Relaxed point defects in IrScSb2Sr4O12 (R-3)

Each is one defect in a periodic cell, named by the atoms that it adds and removes. Nearby atoms may have rearranged, and its site needn't be the most stable one. Unless it was free, the lattice is the bulk crystal's, which may come from another functional.

One O vacancy (Ir3O35Sb6Sc3Sr12, charge +1, atomic moments summing to 0.9 μB), loosely relaxed in r2SCAN:
59
Lattice="-2.8542 -1.6479 -9.1141 -8.5626 -4.9436 0 -8.5626 4.9436 0" pbc="T T T"
Ir -19.927 -1.636 -9.087
Sr -5.662 -3.255 -8.072
O -12.933 -0.503 -8.082
O -7.205 -0.423 -8.1
O -9.957 -5.471 -7.963
O -13.831 -3.354 -7.981
Sr -11.315 -3.351 -7.997
O -8.174 -3.276 -7.994
O -15.753 -1.164 -7.953
O -11.034 1.575 -7.987
Sr -8.565 1.686 -7.999
O -10.171 -1.117 -7.92
O -4.418 -1.124 -7.887
Sb -11.44 -0.009 -6.849
Sb -5.72 -0.024 -6.849
Sb -17.013 0.044 -6.696
O -9.913 -3.877 -5.772
O -6.099 -1.674 -5.803
Sr -8.64 -1.611 -5.761
O -12.798 1.031 -5.846
O -7.003 1.023 -5.786
Sr -11.378 3.312 -5.799
Sr -14.251 -1.758 -5.748
O -17.444 -1.666 -5.698
O -11.758 -1.603 -5.738
O -9.993 0.552 -5.657
O -12.835 -4.429 -5.642
Sc -11.427 -3.318 -4.55
Sc -5.65 -3.223 -4.5
Sc -8.585 1.63 -4.541
O -14.064 -0.115 -3.553
O -7.365 -2.778 -3.436
O -13.037 -2.698 -3.354
O -10.103 -2.231 -3.376
O -4.392 -2.202 -3.382
O -8.234 -0.114 -3.436
O -2.549 -0.085 -3.399
Sr -11.421 -0.044 -3.382
O -7.264 2.703 -3.354
Sr -5.703 0.041 -3.334
O -10.186 2.192 -3.311
Sr -17.155 -0.044 -3.22
Sb -8.557 -1.668 -2.296
Sb -14.286 -1.63 -2.291
Sb -11.409 3.296 -2.262
O -9.832 -0.516 -1.261
O -12.674 -1.066 -1.212
O -15.456 -0.463 -1.191
O -4.065 -0.499 -1.185
Sr -11.413 -3.254 -1.104
O -8.908 -3.211 -1.087
O -7.025 -1.144 -1.133
Sr -8.551 1.642 -1.105
O -11.798 1.753 -1.068
O -6.075 1.789 -1.081
O -9.84 3.818 -1.124
Sr -5.703 -3.246 -0.963
Ir -11.385 0.001 -0.011
Ir -5.693 0.033 -0.007

One Sr vacancy (Ir3O36Sb6Sc3Sr11, charge -2), loosely relaxed in r2SCAN:
59
Lattice="-2.8542 -1.6479 -9.1141 -8.5626 -4.9436 0 -8.5626 4.9436 0" pbc="T T T"
Ir -8.561 -1.648 -9.105
Ir -2.855 -1.646 -9.082
O -10.019 -5.363 -8.119
O -4.611 -1.049 -8.12
O -11.048 1.478 -8.123
O -13.917 -3.339 -7.98
Sr -11.428 -3.334 -8.002
O -8.159 -3.334 -7.957
O -10.227 -1.158 -7.956
O -15.902 -1.117 -7.964
O -12.986 -0.504 -7.967
Sr -14.233 1.654 -8.013
Sr -8.585 1.677 -7.994
O -7.313 -0.454 -7.947
Sb -8.572 -4.95 -6.832
Sb -11.413 0.013 -6.838
Sb -5.695 -0.007 -6.835
Sr -14.267 -1.645 -5.782
Sr -8.557 -1.647 -5.771
O -12.787 -4.319 -5.73
O -9.769 -3.853 -5.729
O -17.33 -1.595 -5.727
O -11.693 -1.615 -5.736
O -6.042 -1.593 -5.731
O -9.865 0.505 -5.733
O -15.583 0.559 -5.736
O -12.689 0.962 -5.721
O -6.96 1.053 -5.735
Sc -11.418 -3.363 -4.584
Sc -14.208 1.677 -4.585
Sc -8.62 1.686 -4.582
O -13.043 -2.703 -3.384
O -7.337 -2.723 -3.399
O -10.104 -2.172 -3.395
O -8.243 -0.055 -3.402
Sr -17.125 -0.007 -3.36
O -13.969 -0.046 -3.378
Sr -11.422 -0.002 -3.391
Sr -5.7 0 -3.388
O -7.251 2.755 -3.376
O -4.449 -2.2 -3.27
O -2.534 0.019 -3.266
O -10.142 2.182 -3.261
Sb -8.558 -1.653 -2.291
Sb -14.278 -1.646 -2.277
Sb -2.853 -1.642 -2.277
O -6.994 -1.17 -1.153
O -15.479 -0.521 -1.152
O -9.752 -0.539 -1.153
Sr -11.421 -3.296 -1.102
Sr -5.692 -3.284 -1.099
O -8.927 -3.242 -1.145
O -12.718 -1.169 -1.139
O -4.036 -0.52 -1.11
Sr -8.573 1.643 -1.105
O -11.79 1.738 -1.084
O -6.08 1.707 -1.135
O -9.847 3.77 -1.113
Ir -11.415 0.003 -0.008

One Sc vacancy (Ir3O36Sb6Sc2Sr12, charge -3), loosely relaxed in r2SCAN:
59
Lattice="-2.8542 -1.6479 -9.1141 -8.5626 -4.9436 0 -8.5626 4.9436 0" pbc="T T T"
Ir -8.576 -1.648 -9.109
O -10.021 -5.318 -8.255
O -13.865 -3.416 -8.081
O -15.943 -1.111 -8.056
O -10.32 -1.15 -8.105
Sr -11.418 -3.326 -7.998
O -7.264 -0.473 -7.971
O -10.971 1.562 -8.034
Sr -8.527 1.658 -8.022
O -8.202 -3.25 -7.876
O -13.034 -0.489 -7.907
O -4.418 -1.118 -7.85
Sr -5.703 -3.266 -7.693
Sb -17.178 -0.035 -6.922
Sb -11.355 -0.028 -6.864
Sb -5.702 0.063 -6.83
O -17.608 -1.672 -5.879
O -9.878 -3.943 -5.763
O -9.739 0.407 -5.812
O -15.736 0.47 -5.759
O -6.91 1.246 -5.815
O -12.721 -4.347 -5.709
Sr -8.407 -1.822 -5.661
O -11.682 -1.641 -5.741
O -5.991 -1.454 -5.696
Sr -14.213 -1.431 -5.686
O -12.52 0.996 -5.741
Sr -3.064 -1.69 -5.6
Sc -8.566 1.646 -4.608
Sc -11.413 -3.294 -4.512
Sr -16.915 0.04 -3.518
Sr -11.569 0.173 -3.46
O -7.458 -2.644 -3.378
O -4.244 -2.113 -3.356
O -13.984 -0.193 -3.424
Sr -5.766 -0.214 -3.437
O -8.295 -0.008 -3.38
O -10.102 2.296 -3.359
O -7.256 2.698 -3.411
O -13.067 -2.895 -3.304
O -10.237 -2.056 -3.308
O -2.371 0.025 -3.238
Sb -14.274 -1.71 -2.29
Sb -8.623 -1.62 -2.255
Sb -2.798 -1.614 -2.195
Sr -14.274 1.62 -1.431
O -15.557 -0.529 -1.27
O -6.941 -1.156 -1.216
O -11.776 1.601 -1.244
Sr -11.449 -3.304 -1.097
O -9.005 -3.209 -1.084
O -12.715 -1.175 -1.146
Sr -8.558 1.677 -1.122
O -9.657 -0.497 -1.017
O -4.023 -0.541 -1.046
O -6.11 1.768 -1.038
O -9.95 3.668 -0.868
Ir -17.123 0 -0.003
Ir -11.4 0 -0.011

One Ir vacancy (Ir2O36Sb6Sc3Sr12, charge -3), loosely relaxed in r2SCAN:
59
Lattice="-2.8542 -1.6479 -9.1141 -8.5626 -4.9436 0 -8.5626 4.9436 0" pbc="T T T"
Ir -8.56 -1.65 -9.104
Sr -11.416 -3.479 -8.095
Sr -14.113 1.731 -8.097
Sr -8.715 1.749 -8.085
O -9.97 -5.452 -7.95
O -4.555 -0.962 -7.957
O -13.874 -3.276 -7.924
O -8.065 -3.308 -7.919
O -15.88 -1.168 -7.928
O -10.246 -1.245 -7.921
O -13.048 -0.488 -7.927
O -7.371 -0.386 -7.924
O -11.156 1.485 -7.943
Sb -17.075 0.016 -6.812
Sb -11.423 -0.05 -6.821
Sb -5.744 0.035 -6.827
Sr -11.416 3.293 -6.086
Sr -14.273 -1.65 -5.773
Sr -8.552 -1.65 -5.775
O -12.734 -4.42 -5.706
O -9.775 -3.841 -5.736
O -17.434 -1.61 -5.727
O -11.759 -1.602 -5.686
O -6.043 -1.599 -5.732
O -15.553 0.502 -5.701
O -9.863 0.487 -5.707
O -12.63 1.051 -5.684
O -6.917 1.088 -5.68
Sc -11.392 -3.328 -4.561
Sc -5.707 -3.296 -4.559
Sc -8.584 1.681 -4.556
O -13.06 -2.734 -3.436
O -7.345 -2.697 -3.432
O -10.111 -2.135 -3.412
O -4.427 -2.149 -3.412
O -13.933 -0.049 -3.386
O -8.216 -0.044 -3.428
O -2.542 -0.037 -3.389
O -10.204 2.193 -3.385
O -7.241 2.772 -3.409
Sr -11.423 0.002 -3.342
Sr -5.703 0.003 -3.345
Sr -8.558 -4.94 -3.029
Sb -14.232 -1.68 -2.288
Sb -2.901 -1.664 -2.305
Sb -8.554 -1.598 -2.296
O -8.82 -3.132 -1.174
O -12.603 -1.26 -1.194
O -6.928 -1.16 -1.188
O -15.421 -0.685 -1.158
O -4.093 -0.479 -1.185
O -9.73 -0.402 -1.199
O -6.1 1.629 -1.194
O -11.91 1.661 -1.196
O -10.005 3.803 -1.168
Sr -11.26 -3.393 -1.031
Sr -5.86 -3.38 -1.022
Sr -8.56 1.83 -1.022
Ir -11.415 0.003 -0.013

One Sb vacancy (Ir3O36Sb5Sc3Sr12, charge -5), loosely relaxed in r2SCAN:
59
Lattice="-2.8542 -1.6479 -9.1141 -8.5626 -4.9436 0 -8.5626 4.9436 0" pbc="T T T"
Ir -11.345 -6.537 -9.073
Ir -14.253 -1.751 -9.1
Ir -8.628 -1.614 -9.089
Sr -14.248 1.627 -8.475
O -9.931 -5.241 -8.175
Sr -11.395 -3.309 -8.058
O -11.051 1.49 -8.148
O -15.893 -1.148 -7.967
O -4.561 -1.146 -8.037
O -13.036 -0.491 -7.952
O -7.302 -0.444 -7.977
Sr -8.587 1.663 -8.032
O -13.809 -3.402 -7.886
O -8.094 -3.253 -7.882
O -10.269 -1.167 -7.84
Sb -8.551 -4.921 -6.859
Sb -11.449 0.037 -6.848
Sb -5.683 -0.048 -6.838
O -9.807 -3.815 -5.79
Sr -14.274 -1.672 -5.785
O -17.514 -1.612 -5.834
Sr -8.587 -1.62 -5.784
O -9.85 0.555 -5.793
O -12.617 1.138 -5.754
O -6.915 1.086 -5.8
O -12.714 -4.489 -5.71
O -6.103 -1.599 -5.725
O -11.811 -1.528 -5.711
O -15.611 0.416 -5.704
Sr -2.853 -1.639 -5.093
Sc -14.319 1.619 -4.583
Sc -8.519 1.642 -4.571
Sc -11.427 -3.239 -4.549
O -4.548 -2.352 -3.454
O -13.128 -2.767 -3.394
O -7.453 -2.809 -3.417
O -10.139 -2.013 -3.411
O -13.88 -0.085 -3.37
O -8.128 -0.088 -3.427
O -2.586 0.178 -3.429
O -9.964 2.205 -3.447
O -7.24 2.856 -3.421
Sr -8.777 -5.06 -3.193
Sr -5.49 -0.153 -3.215
Sr -11.417 0.287 -3.235
Sb -14.274 -1.655 -2.264
Sb -8.563 -1.643 -2.293
Sr -11.415 -3.657 -1.2
Sr -13.987 1.811 -1.204
Sr -8.864 1.819 -1.229
O -8.969 -3.202 -1.117
O -12.68 -1.372 -1.079
O -6.996 -1.208 -1.145
O -4.303 -0.627 -1.117
O -9.684 -0.513 -1.108
O -15.376 -0.419 -1.136
O -11.595 1.507 -1.125
O -6.264 1.724 -1.132
O -9.787 4.038 -1.096

One Sb vacancy (Ir3O36Sb5Sc3Sr12, charge -4, atomic moments summing to 0.9 μB), loosely relaxed in r2SCAN:
59
Lattice="-2.8542 -1.6479 -9.1141 -8.5626 -4.9436 0 -8.5626 4.9436 0" pbc="T T T"
Ir -11.347 -6.537 -9.08
Ir -14.257 -1.731 -9.099
Ir -8.616 -1.625 -9.091
Sr -14.23 1.65 -8.433
O -9.927 -5.264 -8.18
O -4.552 -1.107 -8.054
O -11.049 1.496 -8.15
Sr -11.393 -3.316 -8.032
O -15.865 -1.167 -7.965
O -13.033 -0.483 -7.965
O -7.299 -0.456 -7.997
Sr -8.59 1.651 -8.019
O -13.841 -3.354 -7.885
O -8.092 -3.26 -7.891
O -10.25 -1.162 -7.871
Sb -8.554 -4.927 -6.857
Sb -11.441 0.034 -6.856
Sb -5.687 -0.039 -6.846
O -9.812 -3.82 -5.8
O -17.503 -1.62 -5.837
Sr -8.581 -1.627 -5.757
O -9.852 0.545 -5.792
O -12.619 1.125 -5.759
O -6.926 1.077 -5.809
O -12.726 -4.473 -5.718
Sr -14.272 -1.669 -5.745
O -6.094 -1.602 -5.744
O -11.798 -1.539 -5.735
O -15.622 0.422 -5.702
Sr -2.854 -1.637 -5.092
Sc -5.753 -3.321 -4.587
Sc -11.424 -3.241 -4.551
Sc -8.525 1.639 -4.567
O -4.553 -2.347 -3.45
O -13.113 -2.756 -3.385
O -7.445 -2.799 -3.403
O -10.138 -2.015 -3.401
O -13.894 -0.083 -3.366
O -8.134 -0.085 -3.408
O -2.584 0.177 -3.432
O -9.969 2.193 -3.436
O -7.236 2.84 -3.414
Sr -5.501 -0.145 -3.251
Sr -11.426 0.271 -3.28
Sr -8.768 -5.059 -3.211
Sb -14.273 -1.657 -2.259
Sb -8.565 -1.642 -2.283
Sr -11.413 -3.64 -1.225
Sr -5.461 -3.141 -1.231
Sr -8.837 1.819 -1.234
O -8.967 -3.194 -1.103
O -12.682 -1.35 -1.07
O -7.004 -1.198 -1.119
O -4.316 -0.621 -1.112
O -9.702 -0.515 -1.082
O -15.389 -0.434 -1.13
O -11.607 1.482 -1.112
O -6.239 1.707 -1.128
O -9.786 4.041 -1.089

One interstitial O atom (Ir3O37Sb6Sc3Sr12, charge -2), loosely relaxed in r2SCAN:
61
Lattice="-2.8542 -1.6479 -9.1141 -8.5626 -4.9436 0 -8.5626 4.9436 0" pbc="T T T"
Ir -14.31 -1.67 -9.074
Ir -11.425 3.218 -9.042
O -16.049 -1.064 -8.152
O -4.603 -0.962 -8.185
Sr -5.8 -3.239 -8.1
O -7.263 -0.427 -8.083
O -10.967 1.446 -8.101
Sr -11.412 -3.253 -8.048
O -10.21 -1.04 -7.999
Sr -8.583 1.611 -7.958
O -10.172 -5.42 -7.894
O -13.084 -0.456 -7.928
O -13.945 -3.278 -7.82
O -8.313 -3.264 -7.809
Sb -5.743 -0.055 -6.84
Sb -17.093 -0.032 -6.824
Sb -11.618 0.099 -6.671
O -12.744 1.796 -6.354
O -11.475 -1.903 -6.019
O -17.313 -1.71 -5.812
Sr -8.708 -1.648 -5.796
O -6.187 -1.607 -5.758
O -15.504 0.415 -5.781
O -12.774 -4.496 -5.683
Sr -14.241 -1.79 -5.746
O -6.992 0.962 -5.685
Sr -2.681 -1.521 -5.65
O -9.986 0.582 -5.645
O -9.701 -4.071 -5.537
O -12.715 -0.083 -5.009
Sc -14.045 1.521 -4.742
Sc -11.418 -3.281 -4.58
Sc -8.564 1.623 -4.518
O -13.071 -2.656 -3.469
O -7.324 -2.613 -3.459
O -4.289 -2.202 -3.499
O -10.135 -2.155 -3.361
Sr -5.742 -0.102 -3.407
Sr -17.017 0.06 -3.355
O -10.142 2.271 -3.357
O -7.26 2.791 -3.386
O -8.317 -0.002 -3.274
O -2.515 -0.017 -3.308
Sr -11.385 0.015 -3.103
O -14.221 0.103 -3.073
Sb -14.29 -1.664 -2.256
Sb -8.553 -1.678 -2.276
Sb -11.406 3.286 -2.276
O -6.047 1.54 -1.339
O -8.854 -3.356 -1.242
O -4.113 -0.585 -1.211
O -11.827 1.672 -1.162
Sr -11.405 -3.359 -1.144
O -12.682 -1.266 -1.128
O -7.025 -1.219 -1.085
Sr -14.365 1.587 -1.112
O -9.883 3.708 -1.06
O -9.738 -0.637 -1.017
Sr -8.525 1.604 -0.97
O -15.429 -0.706 -0.923
Ir -5.74 0.005 -0.004

One interstitial Sr atom (Ir3O36Sb6Sc3Sr13, charge +2), loosely relaxed in r2SCAN:
61
Lattice="-2.8542 -1.6479 -9.1141 -8.5626 -4.9436 0 -8.5626 4.9436 0" pbc="T T T"
Ir -11.368 -6.537 -9.104
Ir -14.284 -1.689 -9.079
Ir -8.517 -1.624 -9.105
Sr -5.661 -2.203 -8.627
O -9.922 -5.429 -8.183
O -12.583 -0.871 -8.159
O -7.065 -0.365 -8.23
Sr -11.374 -3.293 -7.979
O -11.144 1.513 -7.998
O -7.976 -3.404 -7.94
O -13.858 -3.307 -7.93
Sr -8.627 1.603 -7.932
O -9.896 -1.15 -7.681
O -4.097 -0.736 -7.691
O -15.791 -1.29 -7.645
Sr -14.33 0.472 -7.364
Sb -17.201 -0.064 -6.778
Sb -11.315 -0.09 -6.815
Sb -5.712 0.083 -6.777
O -9.941 -3.891 -5.879
O -5.964 -1.725 -5.95
O -7.134 0.95 -5.792
Sr -8.521 -1.696 -5.659
Sr -2.97 -1.702 -5.68
O -17.609 -1.648 -5.711
O -11.722 -1.643 -5.676
O -12.689 0.888 -5.718
O -9.959 0.528 -5.585
Sr -14.26 -1.893 -5.451
O -15.771 0.457 -5.483
O -13.007 -4.28 -5.437
Sc -11.394 -3.33 -4.539
Sc -14.288 1.624 -4.467
Sc -8.624 1.636 -4.513
O -9.957 -2.301 -3.456
O -2.52 -0.156 -3.543
Sr -11.425 -0.075 -3.471
O -4.363 -2.259 -3.398
O -7.17 2.685 -3.436
Sr -8.573 -4.901 -3.315
O -7.212 -2.623 -3.285
O -13.961 -0.054 -3.333
O -8.244 -0.038 -3.32
Sr -5.738 0.047 -3.273
O -10.187 2.127 -3.258
O -12.929 -2.603 -3.21
Sb -2.852 -1.643 -2.328
Sb -14.325 -1.626 -2.202
Sb -8.544 -1.628 -2.237
O -10.034 -0.595 -1.369
O -4.134 -0.345 -1.414
O -15.653 -0.487 -1.316
O -9.817 3.942 -1.265
Sr -11.417 -2.933 -1.229
Sr -5.678 -3.278 -1.097
O -8.945 -3.203 -1.094
Sr -8.663 1.657 -1.144
O -6.184 1.725 -1.069
O -7.111 -1.125 -0.948
O -12.971 -1.023 -0.891
O -11.716 1.949 -0.844

One interstitial Sc atom (Ir3O36Sb6Sc4Sr12, charge +3), loosely relaxed in r2SCAN:
61
Lattice="-2.8542 -1.6479 -9.1141 -8.5626 -4.9436 0 -8.5626 4.9436 0" pbc="T T T"
Ir -11.369 -6.53 -9.107
Ir -8.502 -1.679 -9.089
Sr -5.531 -2.384 -8.366
O -9.917 -5.403 -8.214
O -12.802 -0.715 -8.158
O -7.019 -0.497 -8.212
O -13.856 -3.391 -8.076
O -11.092 1.504 -8.102
O -7.878 -3.504 -7.967
Sr -11.399 -3.288 -8.035
Sr -8.628 1.525 -7.999
O -15.788 -1.346 -7.676
O -9.993 -1.1 -7.723
O -4.077 -0.746 -7.647
Sc -14.571 0.197 -7.578
Sb -11.427 -0.021 -6.869
Sb -8.702 -4.993 -6.777
Sb -5.737 0.114 -6.788
O -13.063 0.965 -6.195
O -9.93 -3.803 -5.898
O -7.217 1.01 -5.889
O -5.993 -1.581 -5.786
Sr -8.579 -1.598 -5.675
O -11.794 -1.531 -5.67
O -15.663 0.398 -5.691
Sr -2.991 -1.712 -5.638
O -17.634 -1.573 -5.65
O -10.195 0.712 -5.568
O -13.035 -4.177 -5.487
Sr -14.279 -1.871 -5.415
Sc -11.427 -3.295 -4.552
Sc -5.768 -3.326 -4.566
Sc -8.66 1.643 -4.524
O -10.009 -2.293 -3.45
O -2.595 -0.155 -3.525
O -4.32 -2.389 -3.396
O -13.984 -0.098 -3.41
Sr -11.432 -0.076 -3.404
O -8.268 -0.091 -3.424
O -7.195 2.636 -3.426
Sr -8.6 -4.945 -3.318
O -7.266 -2.698 -3.346
Sr -5.72 0 -3.284
O -12.947 -2.645 -3.23
O -10.159 2.134 -3.174
Sb -2.866 -1.655 -2.278
Sb -8.555 -1.647 -2.277
Sb -14.326 -1.665 -2.229
O -9.973 -0.54 -1.357
O -15.646 -0.521 -1.322
O -4.113 -0.433 -1.313
Sr -5.724 -3.296 -1.18
Sr -11.426 -3.113 -1.24
O -9.857 3.961 -1.22
O -8.942 -3.191 -1.1
Sr -8.621 1.663 -1.149
O -6.144 1.664 -1.082
O -7.087 -1.131 -1.029
O -12.933 -1.118 -0.942
O -11.757 1.92 -0.747
Ir -11.452 -0.094 -0.022

One interstitial Ir atom (Ir4O36Sb6Sc3Sr12, charge +3), loosely relaxed in r2SCAN:
61
Lattice="-2.8542 -1.6479 -9.1141 -8.5626 -4.9436 0 -8.5626 4.9436 0" pbc="T T T"
Ir -19.949 -1.644 -9.102
Sr -5.744 -2.724 -8.32
O -12.738 -0.47 -8.271
O -10.032 -5.401 -8.16
O -7.041 -0.535 -8.202
O -8.164 -3.351 -7.955
Sr -11.431 -3.317 -7.969
Sr -8.492 1.592 -7.96
O -13.916 -3.278 -7.89
O -15.856 -1.107 -7.901
O -10.968 1.657 -7.88
O -10.007 -1.144 -7.778
O -4.205 -0.881 -7.755
Ir -14.289 -0.138 -7.073
Sb -8.69 -4.924 -6.85
Sb -11.302 -0.027 -6.846
Sb -5.706 0.01 -6.819
O -12.889 0.912 -6.014
O -9.893 -3.88 -5.782
O -6.012 -1.651 -5.791
O -17.489 -1.608 -5.777
O -11.724 -1.611 -5.75
O -7.146 0.894 -5.815
Sr -2.908 -1.665 -5.73
Sr -8.563 -1.632 -5.672
O -15.656 0.428 -5.698
O -12.929 -4.329 -5.512
O -10.037 0.578 -5.541
Sr -14.191 -2.123 -5.3
Sc -11.376 -3.309 -4.516
Sc -5.724 -3.296 -4.526
Sc -8.597 1.648 -4.539
O -4.275 -2.277 -3.535
O -10.026 -2.214 -3.424
O -13.949 -0.086 -3.378
O -2.517 -0.081 -3.422
Sr -11.403 -0.006 -3.365
O -7.182 2.658 -3.357
O -7.25 -2.675 -3.328
O -8.255 -0.054 -3.322
Sr -5.699 -0.06 -3.322
Sr -17.104 -0.033 -3.313
O -10.1 2.231 -3.308
O -12.937 -2.688 -3.186
Sb -11.398 3.277 -2.321
Sb -8.565 -1.659 -2.248
Sb -14.275 -1.629 -2.188
O -9.975 -0.544 -1.256
O -4.173 -0.54 -1.334
Sr -11.415 -3.231 -1.181
O -15.547 -0.477 -1.239
O -11.815 1.692 -1.169
Sr -8.547 1.662 -1.224
O -8.949 -3.257 -1.138
Sr -5.736 -3.229 -1.115
O -9.862 3.827 -1.144
O -12.739 -1.092 -0.962
O -7.158 -1.127 -0.961
O -6.093 1.794 -0.981
Ir -11.405 0.023 0.001
Ir -5.706 0.004 -0.001

One interstitial Ir atom (Ir4O36Sb6Sc3Sr12, charge +2, atomic moments summing to 1 μB), loosely relaxed in r2SCAN:
61
Lattice="-2.8542 -1.6479 -9.1141 -8.5626 -4.9436 0 -8.5626 4.9436 0" pbc="T T T"
Ir -19.95 -1.645 -9.112
Sr -5.743 -2.742 -8.346
O -10.02 -5.412 -8.17
O -12.757 -0.461 -8.218
O -7.035 -0.53 -8.208
O -8.168 -3.367 -7.982
Sr -11.43 -3.322 -7.987
Sr -8.478 1.612 -7.967
O -13.913 -3.283 -7.886
O -10.937 1.616 -7.92
O -10.013 -1.17 -7.776
O -15.824 -1.083 -7.833
O -4.207 -0.895 -7.751
Sb -8.68 -4.939 -6.854
Ir -14.282 -0.048 -6.94
Sb -11.302 -0.032 -6.852
Sb -5.705 0.004 -6.823
O -12.792 0.962 -5.935
O -9.928 -3.893 -5.822
O -6.019 -1.654 -5.796
O -17.508 -1.623 -5.773
O -7.143 0.889 -5.82
Sr -8.561 -1.658 -5.685
Sr -2.91 -1.671 -5.739
O -11.722 -1.621 -5.748
O -15.743 0.495 -5.625
O -10.005 0.54 -5.552
O -12.933 -4.344 -5.508
Sr -14.191 -2.135 -5.326
Sc -11.378 -3.311 -4.529
Sc -5.723 -3.303 -4.533
Sc -8.601 1.638 -4.543
O -4.29 -2.254 -3.526
O -10.013 -2.221 -3.446
O -13.943 -0.088 -3.383
O -2.508 -0.086 -3.44
Sr -11.403 -0.013 -3.37
O -7.185 2.661 -3.372
O -7.241 -2.668 -3.309
O -8.243 -0.053 -3.327
Sr -5.704 -0.061 -3.318
Sr -17.103 -0.022 -3.312
O -10.117 2.213 -3.322
O -12.939 -2.692 -3.196
Sb -11.4 3.278 -2.329
Sb -8.566 -1.653 -2.246
Sb -14.281 -1.63 -2.195
O -15.563 -0.471 -1.268
O -9.947 -0.535 -1.268
O -4.16 -0.518 -1.345
Sr -11.425 -3.207 -1.182
O -11.815 1.704 -1.167
Sr -8.566 1.666 -1.194
O -9.864 3.819 -1.167
O -8.969 -3.248 -1.14
Sr -5.729 -3.237 -1.111
O -12.783 -1.095 -0.958
O -7.146 -1.138 -0.969
O -6.105 1.789 -0.997
Ir -11.406 0.024 0.001
Ir -5.702 0.003 -0.004

One interstitial Sb atom (Ir3O36Sb7Sc3Sr12, charge +3), loosely relaxed in r2SCAN:
61
Lattice="-2.8542 -1.6479 -9.1141 -8.5626 -4.9436 0 -8.5626 4.9436 0" pbc="T T T"
Sr -5.718 -2.195 -8.679
O -9.902 -5.525 -8.205
O -7.182 -0.405 -8.157
O -13.893 -3.405 -8.093
O -11.18 1.431 -8.075
Sr -11.416 -3.386 -8.02
O -8.07 -3.441 -7.986
Sr -8.628 1.656 -7.972
O -10.075 -1.225 -7.805
O -12.899 -0.923 -7.836
O -4.112 -0.779 -7.676
O -15.603 -1.142 -7.627
Sb -14.353 0.453 -7.319
Sb -8.687 -4.977 -6.808
Sb -11.329 -0.094 -6.823
Sb -5.737 0.087 -6.801
O -9.902 -3.852 -5.854
O -6 -1.623 -5.819
O -12.837 0.805 -5.813
O -7.124 1.04 -5.834
Sr -2.974 -1.713 -5.694
O -17.565 -1.597 -5.715
Sr -8.575 -1.638 -5.709
O -15.631 0.43 -5.65
O -9.987 0.634 -5.667
O -11.629 -1.585 -5.608
O -12.98 -4.206 -5.536
Sr -14.18 -1.916 -5.406
Sc -11.399 -3.331 -4.535
Sc -5.75 -3.289 -4.462
Sc -8.61 1.641 -4.528
O -2.564 -0.182 -3.579
O -4.344 -2.318 -3.452
O -10.016 -2.318 -3.406
O -14.003 -0.081 -3.375
Sr -11.426 -0.065 -3.426
O -8.269 -0.098 -3.411
O -7.195 2.66 -3.436
Sr -8.595 -4.947 -3.333
O -7.282 -2.704 -3.332
Sr -5.748 0.018 -3.35
O -10.171 2.138 -3.29
O -12.968 -2.64 -3.229
Sb -11.431 3.277 -2.356
Sb -8.562 -1.66 -2.267
Sb -14.353 -1.642 -2.221
O -4.213 -0.396 -1.468
Sr -11.457 -2.978 -1.256
O -15.667 -0.508 -1.317
O -9.948 -0.549 -1.349
O -9.845 3.951 -1.305
Sr -14.265 1.646 -1.15
O -8.961 -3.218 -1.08
Sr -8.679 1.662 -1.149
O -6.2 1.73 -1.055
O -7.101 -1.173 -1.026
O -12.978 -1.02 -0.957
O -11.744 1.876 -0.947
Ir -8.556 -4.93 -0.005
Ir -11.434 -0.07 -0.03
Ir -5.73 0.005 -0.032

One interstitial Sb atom (Ir3O36Sb7Sc3Sr12, charge +2, atomic moments summing to 0.9 μB), loosely relaxed in r2SCAN:
61
Lattice="-2.8542 -1.6479 -9.1141 -8.5626 -4.9436 0 -8.5626 4.9436 0" pbc="T T T"
Sr -5.74 -2.249 -8.644
O -9.975 -5.554 -8.194
O -7.159 -0.381 -8.184
O -13.812 -3.446 -8.122
O -11.18 1.462 -8.068
Sr -11.371 -3.371 -8.027
O -8.093 -3.26 -7.99
Sr -8.639 1.666 -7.965
O -12.856 -0.893 -7.893
O -10.078 -1.188 -7.821
O -4.131 -0.817 -7.664
O -15.455 -1.326 -7.598
Sb -14.43 0.372 -7.299
Sb -8.729 -4.988 -6.787
Sb -11.343 -0.079 -6.832
Sb -5.734 0.086 -6.811
O -7.122 1.054 -5.855
O -9.939 -3.839 -5.826
O -6.018 -1.617 -5.814
O -12.832 0.827 -5.828
Sr -2.993 -1.718 -5.693
O -17.631 -1.615 -5.655
Sr -8.58 -1.646 -5.747
O -9.98 0.613 -5.67
O -11.646 -1.58 -5.615
O -15.558 0.354 -5.552
O -12.989 -4.218 -5.525
Sr -14.173 -1.929 -5.378
Sc -11.413 -3.327 -4.526
Sc -5.746 -3.297 -4.464
Sc -8.612 1.643 -4.531
O -2.575 -0.185 -3.582
O -4.359 -2.29 -3.453
O -8.235 -0.119 -3.463
O -7.194 2.691 -3.452
O -10.016 -2.324 -3.415
Sr -11.41 -0.073 -3.436
Sr -8.614 -4.953 -3.348
O -7.284 -2.731 -3.329
O -13.937 -0.054 -3.33
Sr -5.74 0.02 -3.34
O -10.182 2.111 -3.286
O -12.972 -2.638 -3.217
Sb -11.44 3.266 -2.355
Sb -8.552 -1.655 -2.289
Sb -14.353 -1.613 -2.21
O -4.201 -0.383 -1.462
O -9.912 -0.514 -1.421
O -15.681 -0.456 -1.344
O -9.882 3.936 -1.319
Sr -11.455 -3.011 -1.249
Sr -5.712 -3.279 -1.114
O -8.966 -3.182 -1.075
O -7.087 -1.146 -1.055
Sr -8.69 1.68 -1.133
O -6.239 1.802 -1.066
O -11.759 1.845 -0.954
O -12.976 -1.05 -0.915
Ir -5.72 0.051 -0.05
Ir -8.59 -4.917 -0.023
Ir -11.38 -0.12 -0.042
